Relaxed structures from a DFT study of the aqueous equilibrium [Zn(CH2N5)(H2O)5]⁺ ⇌ [Zn(CH2N5)(OH)(H2O)2] + 2 H2O + H⁺; ligand, in any protonation state: 5-aminotetrazolate

They can include metastable forms and fragments. Learned potentials proposed many of the starting structures.

A dissolved species (1 C, 12 H, 5 N, 5 O and 1 Zn atoms, charge +1, singlet), relaxed in B3LYP-D4 in a continuum of water:
24
pbc="F F F"
Zn 0.511 0.389 0.464
N -1.099 -0.445 -2.571
C -1.552 -1.057 -1.403
N -2.424 -2.064 -1.316
N -2.515 -2.338 -0.002
N -1.746 -1.538 0.674
N -1.109 -0.72 -0.183
H -1.42 -0.937 -3.406
H -1.391 0.534 -2.634
O -0.305 0.086 2.459
O 1.373 0.394 -1.506
O -0.48 2.279 0.171
O 2.128 1.56 1.185
O 1.796 -1.333 0.843
H -0.936 -0.651 2.311
H 0.328 -0.235 3.121
H 1.617 1.275 -1.833
H 0.667 0.067 -2.12
H -0.205 3.005 0.754
H -1.446 2.231 0.259
H 1.891 2.245 1.832
H 2.815 1.026 1.616
H 2.171 -1.697 0.024
H 1.33 -2.076 1.26

A dissolved species (1 C, 10 H, 5 N, 4 O and 1 Zn atoms, charge +1, singlet), relaxed in B3LYP-D4 in a continuum of water:
21
pbc="F F F"
Zn 0.395 0.69 0.191
N -0.374 -2.71 -0.093
C -1.283 -1.782 -0.599
N -2.377 -2.041 -1.314
N -2.909 -0.837 -1.597
N -2.185 0.106 -1.079
N -1.134 -0.455 -0.451
H -0.401 -2.757 0.929
H -0.541 -3.644 -0.468
O 0.74 0.978 2.189
O 1.653 1.788 -1.018
O -0.989 2.347 0.144
O 1.777 -0.919 0.021
H 1.622 0.734 2.517
H 0.571 1.878 2.517
H 2.585 1.512 -1.015
H 1.655 2.75 -0.885
H -0.682 3.162 -0.285
H -1.724 2.011 -0.411
H 1.24 -1.748 -0.074
H 2.361 -1.063 0.782

A dissolved species (1 C, 8 H, 5 N, 3 O and 1 Zn atoms, charge +1, singlet), relaxed in B3LYP-D4 in a continuum of water:
18
pbc="F F F"
Zn -0.928 -0.549 -0.444
N 1.536 1.574 -0.955
C 1.429 1.12 0.288
N 0.5 0.252 0.736
N 0.735 0.045 2.054
N 1.741 0.725 2.437
N 2.198 1.407 1.359
H 2.264 2.237 -1.204
H 0.839 1.245 -1.644
O -0.726 -2.588 -0.431
O -0.724 0.333 -2.119
O -2.694 -0.259 0.559
H -1.147 -3.054 -1.174
H -0.788 -0.27 -2.872
H -3.49 -0.626 0.137
H 3.007 2.026 1.425
H -1.041 -3.037 0.372
H -2.71 -0.58 1.477

A dissolved species (1 C, 12 H, 5 N, 5 O and 1 Zn atoms, charge +1, singlet), relaxed in B3LYP-D4 in a continuum of water:
24
pbc="F F F"
Zn -0.611 -0.322 0.231
N 1.365 2.276 -1.112
C 2.004 1.081 -0.779
N 3.319 0.857 -0.762
N 3.452 -0.415 -0.344
N 2.283 -0.937 -0.123
N 1.341 -0.011 -0.375
H 2.031 3.039 -1.238
H 0.8 2.188 -1.961
O -0.064 -2.433 0.255
O -2.632 -0.729 0.745
O -1.335 -0.358 -1.802
O -0.149 -0.281 2.354
O -0.936 1.792 0.444
H 0.916 -2.387 0.234
H -0.288 -2.914 1.068
H -2.751 -0.991 1.673
H -3.053 -1.433 0.224
H -2.156 -0.85 -1.963
H -0.693 -0.716 -2.436
H -0.215 -1.14 2.801
H -0.702 0.324 2.874
H -0.182 2.239 -0.017
H -1.74 2.12 0.009

A dissolved species (1 C, 8 H, 5 N, 3 O and 1 Zn atoms, charge +1, singlet), relaxed in B3LYP-D4 in a continuum of water:
18
pbc="F F F"
Zn 0.581 0.333 -0.775
N -0.561 -0.978 2.051
C -1.515 -0.438 1.192
N -1.217 0.017 -0.04
N -2.369 0.504 -0.549
N -3.296 0.358 0.343
N -2.802 -0.233 1.451
H -0.938 -1.128 2.988
H -0.178 -1.861 1.702
O 0.977 2.025 -1.785
O 1.611 0.458 0.975
O 1.367 -1.019 -2.04
H 0.61 2.844 -1.41
H 0.73 2.027 -2.727
H 1.045 -0.001 1.65
H 2.487 0.039 1.011
H 1.135 -1.949 -1.876
H 2.332 -0.999 -2.163

A dissolved species (1 C, 12 H, 5 N, 5 O and 1 Zn atoms, charge +1, singlet), relaxed in B3LYP-D4 in a continuum of water:
24
pbc="F F F"
Zn 0.303 0.454 0.771
N -0.638 -2.535 -0.647
C -0.655 -1.492 -1.47
N -0.327 -0.232 -1.137
N -0.486 0.528 -2.24
N -0.886 -0.174 -3.228
N -1.001 -1.447 -2.777
H -0.289 -2.341 0.319
H -0.844 -3.468 -0.988
O 0.398 -1.353 1.579
O 0.168 2.448 -0.194
O -1.745 0.919 1.451
O 2.435 0.497 0.183
O 0.963 1.624 2.499
H -1.307 -2.201 -3.392
H 0.019 -1.364 2.469
H 0.981 2.975 -0.136
H 0.024 2.293 -1.147
H -2.314 0.133 1.452
H -2.199 1.557 0.875
H 2.564 0.606 -0.773
H 2.866 -0.345 0.399
H 1.704 1.204 2.964
H 0.265 1.715 3.168

A dissolved species with 12 outer waters (1 C, 36 H, 5 N, 17 O and 1 Zn atoms, charge +1, singlet), relaxed in B3LYP-D4 in a continuum of water:
60
pbc="F F F"
Zn 0.912 0.263 0.004
N -1.3 -0.462 -2.538
C -1.167 -1.434 -1.571
N -1.751 -2.635 -1.575
N -1.293 -3.257 -0.477
N -0.475 -2.481 0.16
N -0.356 -1.322 -0.506
H -2.014 -0.673 -3.233
H -1.41 0.48 -2.155
O 0.312 0.234 2.104
O 1.481 0.2 -2.197
O -0.747 1.637 -0.323
O 2.157 1.935 0.007
O 2.572 -0.944 0.625
H -0.679 0.243 2.08
H 0.569 -0.632 2.487
H 1.755 1.078 -2.508
H 0.68 -0.027 -2.716
H -0.478 2.515 0.036
H -1.462 1.326 0.283
H 1.704 2.736 0.37
H 3.009 1.8 0.491
H 3.008 -1.376 -0.148
H 2.271 -1.643 1.25
O -4.921 -0.784 -1.626
H -4.696 -1.603 -2.134
H -4.32 -0.108 -1.973
O 0.384 6.539 0.748
H -0.341 6.871 0.196
H 1.186 6.904 0.341
O 0.426 3.783 0.928
H 0.451 3.544 1.885
H 0.413 4.766 0.866
O 1.122 -2.411 2.39
H 0.477 -2.655 1.674
H 1.217 -3.18 2.97
O -2.333 0.537 1.633
H -2.824 1.123 2.227
H -2.963 -0.203 1.396
O 3.667 -1.433 -1.809
H 3.762 -2.233 -2.348
H 2.891 -0.946 -2.167
O 4.457 1.055 1.178
H 4.981 0.907 0.356
H 3.903 0.248 1.227
O -4.102 -1.345 0.964
H -4.394 -1.178 0.036
H -3.898 -2.306 1.012
O -3.513 -4.102 1.027
H -3.27 -4.427 1.907
H -2.661 -4.024 0.539
O -4.152 -3.137 -2.818
H -4.04 -3.113 -3.78
H -3.233 -3.05 -2.442
O 5.691 0.39 -1.236
H 5.016 -0.265 -1.527
H 5.653 1.098 -1.897
O 0.596 2.658 3.432
H 1.477 2.766 3.822
H 0.594 1.75 3.049

A dissolved species (1 C, 9 H, 5 N, 4 O and 1 Zn atoms, singlet), relaxed in B3LYP-D4 in a continuum of water:
20
pbc="F F F"
Zn 0.538 0.184 0.915
N -2.268 -0.804 -0.985
C -1.33 0.038 -1.573
N -0.284 0.556 -0.911
N 0.399 1.279 -1.82
N -0.195 1.177 -2.968
N -1.293 0.407 -2.855
H -2.931 -1.174 -1.667
H -2.782 -0.35 -0.226
O 0.145 0.807 2.677
O 1.95 1.871 0.409
O 2.283 -0.966 0.613
O -0.458 -1.806 0.934
H -0.486 0.217 3.111
H 1.693 2.019 -0.527
H 1.724 2.693 0.872
H 3.105 -0.544 0.912
H 2.267 -1.842 1.031
H -1.193 -1.752 0.276
H -0.884 -2.01 1.781

A dissolved species (1 C, 7 H, 5 N, 3 O and 1 Zn atoms, singlet), relaxed in B3LYP-D4 in a continuum of water:
17
pbc="F F F"
Zn -0.459 0.093 -1.241
N 1.059 -0.01 1.762
C -0.129 0.712 1.691
N -0.899 0.752 0.588
N -1.92 1.585 0.88
N -1.752 2.028 2.087
N -0.638 1.5 2.634
H 1.56 0.166 2.633
H 0.913 -1.018 1.657
O 1.616 0.257 -0.981
O -0.618 -1.989 -1.134
O -1.187 0.762 -2.844
H 2.151 -0.443 -1.389
H 1.764 0.185 -0.003
H 0.149 -2.449 -0.753
H -0.796 -2.433 -1.98
H -0.814 0.3 -3.608

A dissolved species (1 C, 7 H, 5 N, 3 O and 1 Zn atoms, singlet), relaxed in B3LYP-D4 in a continuum of water:
17
pbc="F F F"
Zn -1.205 0.607 0.405
N 0.944 -1.932 0.037
C 1.116 -0.924 -0.81
N 0.383 0.206 -0.848
N 0.875 0.975 -1.845
N 1.855 0.395 -2.418
N 2.032 -0.795 -1.793
H 0.162 -1.839 0.716
H 1.535 -2.756 -0.009
O -1.158 -0.96 1.546
O -0.277 2.101 1.634
O -2.636 1.497 -0.489
H -3.431 1.511 0.062
H -0.128 1.807 2.548
H -2.032 -1.365 1.637
H -0.801 2.916 1.71
H 2.766 -1.442 -2.083

A dissolved species (1 C, 9 H, 5 N, 4 O and 1 Zn atoms, singlet), relaxed in B3LYP-D4 in a continuum of water:
20
pbc="F F F"
Zn -0.932 -0.506 0.055
N 1.939 0.877 1.547
C 1.475 1.438 0.364
N 0.34 1.053 -0.241
N 0.258 1.793 -1.365
N 1.301 2.561 -1.437
N 2.092 2.37 -0.364
H 1.278 0.977 2.32
H 2.847 1.252 1.821
O 0.75 -1.641 0.993
O -2.246 0.593 -1.403
O -2.326 -0.855 1.312
O -0.667 -1.89 -1.523
H 1.397 -0.965 1.306
H 0.481 -2.127 1.789
H -1.584 1.184 -1.822
H -2.612 0.055 -2.122
H -1.98 -1.346 2.071
H -0.355 -2.763 -1.234
H -1.455 -2.059 -2.066

A dissolved species (1 C, 7 H, 5 N, 3 O and 1 Zn atoms, singlet), relaxed in B3LYP-D4 in a continuum of water:
17
pbc="F F F"
Zn -0.461 0.106 -1.262
N 1.048 -0.033 1.742
C -0.135 0.697 1.674
N -0.902 0.753 0.57
N -1.919 1.589 0.868
N -1.751 2.019 2.079
N -0.641 1.478 2.624
H 1.54 0.118 2.623
H 0.902 -1.036 1.604
O 1.617 0.289 -1.006
O -0.644 -1.97 -1.151
O -1.167 0.78 -2.872
H 2.158 -0.396 -1.431
H 1.772 0.2 -0.032
H -0.137 -2.396 -0.44
H -0.42 -2.457 -1.962
H -0.858 0.26 -3.628

A dissolved species with 12 outer waters (1 C, 33 H, 5 N, 16 O and 1 Zn atoms, singlet), relaxed in B3LYP-D4 in a continuum of water:
56
pbc="F F F"
Zn -0.13 0.324 1.413
N -2.727 -0.538 -0.765
C -1.756 0.317 -1.221
N -0.824 0.895 -0.437
N -0.044 1.605 -1.274
N -0.462 1.45 -2.488
N -1.541 0.649 -2.499
H -3.402 -0.806 -1.478
H -3.175 -0.252 0.119
O -1.347 0.262 2.941
O 0.725 2.182 2.085
O 1.783 -0.393 1.269
O -0.738 -1.837 0.829
H -1.292 -0.588 3.403
H 1.035 2.805 1.39
H 0.082 2.646 2.667
H 2.45 0.29 0.984
H 1.826 -1.096 0.569
H -1.541 -1.73 0.276
H -1.04 -2.292 1.657
O 4.164 0.097 -2.067
H 3.318 -0.23 -2.456
H 4.686 -0.701 -1.896
O -1.625 -2.86 3.178
H -1.463 -3.792 3.391
H -2.61 -2.771 3.106
O -3.729 0.116 1.89
H -2.817 0.229 2.321
H -4.254 0.886 2.154
O -4.298 -2.35 2.881
H -4.195 -1.441 2.498
H -4.703 -2.877 2.176
O 3.597 1.357 0.313
H 3.82 0.929 -0.552
H 3.062 2.153 0.087
O -1.224 2.689 3.964
H -2.04 3.143 3.708
H -1.354 1.734 3.687
O 0.531 -1.932 -5.111
H 0.436 -2.886 -4.968
H -0.389 -1.567 -5.04
O 1.56 -2.248 -0.697
H 0.647 -2.293 -0.344
H 1.512 -1.695 -1.512
O 1.675 -0.667 -2.983
H 1.33 -1.163 -3.77
H 1.134 0.141 -2.947
O 1.759 3.342 -0.163
H 1.117 2.796 -0.696
H 1.78 4.226 -0.559
O -1.924 -0.74 -4.864
H -2.672 -1.349 -4.762
H -1.88 -0.235 -4.006
O 5.766 1.917 1.915
H 5.008 1.737 1.308
H 6.398 2.417 1.377

A dissolved species with 12 outer waters (1 C, 31 H, 5 N, 15 O and 1 Zn atoms, singlet), relaxed in B3LYP-D4 in a continuum of water:
53
pbc="F F F"
Zn 0.518 -0.367 -2.152
N 2.085 1.092 0.469
C 0.805 1.521 0.193
N 0.025 0.991 -0.769
N -1.121 1.698 -0.762
N -1.025 2.611 0.147
N 0.165 2.538 0.772
H 2.526 1.629 1.214
H 2.141 0.083 0.666
O 2.531 0.086 -2.281
O 0.516 -2.181 -1.237
O -0.361 -0.617 -3.83
H 3.095 -0.74 -2.339
H 2.785 0.538 -1.451
H 1.054 -2.14 -0.397
H 0.92 -2.882 -1.816
H -0.475 0.209 -4.321
O 0.365 3.261 3.394
H 1.185 3.73 3.609
H 0.384 3.096 2.408
O -3.176 1.699 4.374
H -3.726 1.372 3.647
H -2.925 2.623 4.111
O -0.348 -1.421 2.666
H -0.495 -2.145 3.293
H -0.409 -0.586 3.21
O -2.893 4.479 1.002
H -2.268 3.797 0.636
H -3.779 4.149 0.788
O 0.684 -2.627 -5.176
H -0.052 -3.106 -5.586
H 0.264 -1.836 -4.717
O -2.263 4.18 3.692
H -1.306 3.956 3.638
H -2.53 4.328 2.753
O 1.725 -3.783 -3.004
H 1.331 -3.462 -3.864
H 1.695 -4.751 -3.024
O 1.795 -1.789 1.056
H 2.412 -2.435 1.43
H 1.064 -1.685 1.72
O -2.685 -1.875 -3.294
H -1.849 -1.388 -3.526
H -3.089 -2.092 -4.147
O -0.566 0.758 4.218
H -1.517 1.014 4.283
H -0.115 1.594 3.965
O -1.906 -1.883 0.349
H -1.415 -1.677 1.173
H -1.202 -2.077 -0.297
O 3.905 -2.182 -2.52
H 3.194 -2.849 -2.677
H 4.327 -2.452 -1.69

A dissolved species with 12 outer waters (1 C, 35 H, 5 N, 17 O and 1 Zn atoms, singlet), relaxed in B3LYP-D4 in a continuum of water:
59
pbc="F F F"
Zn 0.704 -0.527 -0.699
N 0.847 2.929 -0.848
C -0.28 2.399 -0.27
N -0.515 1.082 -0.13
N -1.73 0.992 0.436
N -2.207 2.181 0.609
N -1.327 3.102 0.181
H 0.934 3.937 -0.737
H 1.706 2.428 -0.618
O 2.01 -1.921 -1.331
O 0.379 -1.429 1.284
O 0.779 0.507 -2.658
O 2.413 0.641 0.217
O -1.038 -1.722 -1.417
H 2.36 -1.645 -2.193
H -0.537 -1.757 1.377
H 0.995 -2.154 1.567
H 1.414 0.096 -3.295
H 1 1.451 -2.591
H 3.135 -0.015 0.314
H 2.12 0.835 1.144
H -1.67 -1.832 -0.669
H -0.67 -2.62 -1.6
O -1.475 4.922 2.303
H -2.381 4.683 2.569
H -1.371 4.449 1.441
O -2.396 -1.616 0.949
H -2.352 -0.625 0.866
H -3.29 -1.839 1.247
O 2.351 -1.059 -4.208
H 1.651 -1.709 -4.486
H 2.799 -0.781 -5.021
O -0.299 2.73 3.721
H -0.614 3.518 3.227
H -1.128 2.305 4.041
O 2.275 -3.223 2.01
H 2.494 -3.139 2.951
H 2.999 -2.748 1.53
O -2.744 1.617 4.478
H -3.28 2.167 3.854
H -3.026 1.891 5.364
O -3.918 3.169 2.544
H -3.439 2.765 1.771
H -4.862 3.103 2.335
O 0.331 -2.818 -4.682
H 0.394 -3.337 -3.849
H -0.463 -2.252 -4.544
O 3.895 -1.741 0.401
H 4.757 -2.017 0.057
H 3.217 -1.883 -0.353
O 1.367 0.79 2.716
H 0.823 0.043 2.393
H 0.735 1.495 3.001
O 0.499 -3.862 -2.096
H 1.187 -3.197 -1.743
H 0.642 -4.701 -1.635
O -1.835 -1.172 -4.006
H -2.697 -1.584 -4.169
H -1.667 -1.303 -3.043
